Relaxed crystal structures

CrRu2 (Cmcm), relaxed in r2SCAN:
{"group": "Cmcm", "cell": {"a": 8.104, "b": 4.598, "c": 4.271}, "sites": [["Cr", "4c", 0, 0.3279, 0.25], ["Ru", "8g", 0.3351, 0.327, 0.25]]}

MnRu2 (Cmcm), relaxed in r2SCAN:
{"group": "Cmcm", "cell": {"a": 8.077, "b": 4.613, "c": 4.31}, "sites": [["Mn", "4c", 0, 0.3251, 0.25], ["Ru", "8g", 0.3346, 0.3298, 0.25]]}

MnRu2 (Cmcm), relaxed in PBEsol:
{"group": "Cmcm", "cell": {"a": 7.924, "b": 4.529, "c": 4.143}, "sites": [["Mn", "4c", 0, 0.3393, 0.25], ["Ru", "8g", 0.3376, 0.3266, 0.25]]}

FeRu2 (Cmcm), relaxed in r2SCAN:
{"group": "Cmcm", "cell": {"a": 8.045, "b": 4.531, "c": 4.267}, "sites": [["Fe", "4c", 0, 0.3257, 0.25], ["Ru", "8g", 0.3383, 0.3265, 0.25]]}

FeRu2 (Cmcm), relaxed in r2SCAN:
{"group": "Cmcm", "cell": {"a": 2.732, "b": 13.445, "c": 4.241}, "sites": [["Fe", "4c", 0, 0.06, 0.25], ["Ru", "4c", 0, 0.3964, 0.25], ["Ru", "4c", 0, 0.7231, 0.25]]}

CoRu2 (P-3m1), relaxed in r2SCAN:
{"group": "P-3m1", "cell": {"a": 2.667, "c": 12.417}, "sites": [["Co", "2d", "1/3", "2/3", 0.0757], ["Ru", "2d", "1/3", "2/3", 0.7572], ["Ru", "2d", "1/3", "2/3", 0.4134]]}

CoRu2 (P-3m1), relaxed in r2SCAN:
{"group": "P-3m1", "cell": {"a": 2.668, "c": 24.809}, "sites": [["Co", "2d", "1/3", "2/3", 0.0387], ["Co", "2d", "1/3", "2/3", 0.8856], ["Ru", "2d", "1/3", "2/3", 0.1981], ["Ru", "2d", "1/3", "2/3", 0.7167], ["Ru", "2d", "1/3", "2/3", 0.3699], ["Ru", "2d", "1/3", "2/3", 0.5431]]}

CoRu2 (R-3m), relaxed in r2SCAN:
{"group": "R-3m", "cell": {"a": 2.668, "c": 74.629}, "sites": [["Co", "6c", 0, 0, 0.6797], ["Co", "6c", 0, 0, 0.0385], ["Ru", "6c", 0, 0, 0.733], ["Ru", "6c", 0, 0, 0.0947], ["Ru", "6c", 0, 0, 0.7901], ["Ru", "6c", 0, 0, 0.1523]]}

CoRu2 (P-3m1), relaxed in r2SCAN:
{"group": "P-3m1", "cell": {"a": 2.669, "c": 37.18}, "sites": [["Co", "2d", "1/3", "2/3", 0.0252], ["Co", "2d", "1/3", "2/3", 0.9232], ["Co", "2d", "1/3", "2/3", 0.1273], ["Ru", "2d", "1/3", "2/3", 0.8169], ["Ru", "2d", "1/3", "2/3", 0.2399], ["Ru", "2d", "1/3", "2/3", 0.7023], ["Ru", "2d", "1/3", "2/3", 0.3557], ["Ru", "2d", "1/3", "2/3", 0.5866], ["Ru", "2d", "1/3", "2/3", 0.4711]]}

CoRu2 (P-3m1), relaxed in PBEsol:
{"group": "P-3m1", "cell": {"a": 2.652, "c": 36.986}, "sites": [["Co", "2d", "1/3", "2/3", 0.0256], ["Co", "2d", "1/3", "2/3", 0.9232], ["Co", "2d", "1/3", "2/3", 0.1277], ["Ru", "2d", "1/3", "2/3", 0.8177], ["Ru", "2d", "1/3", "2/3", 0.2396], ["Ru", "2d", "1/3", "2/3", 0.7026], ["Ru", "2d", "1/3", "2/3", 0.3555], ["Ru", "2d", "1/3", "2/3", 0.5868], ["Ru", "2d", "1/3", "2/3", 0.471]]}
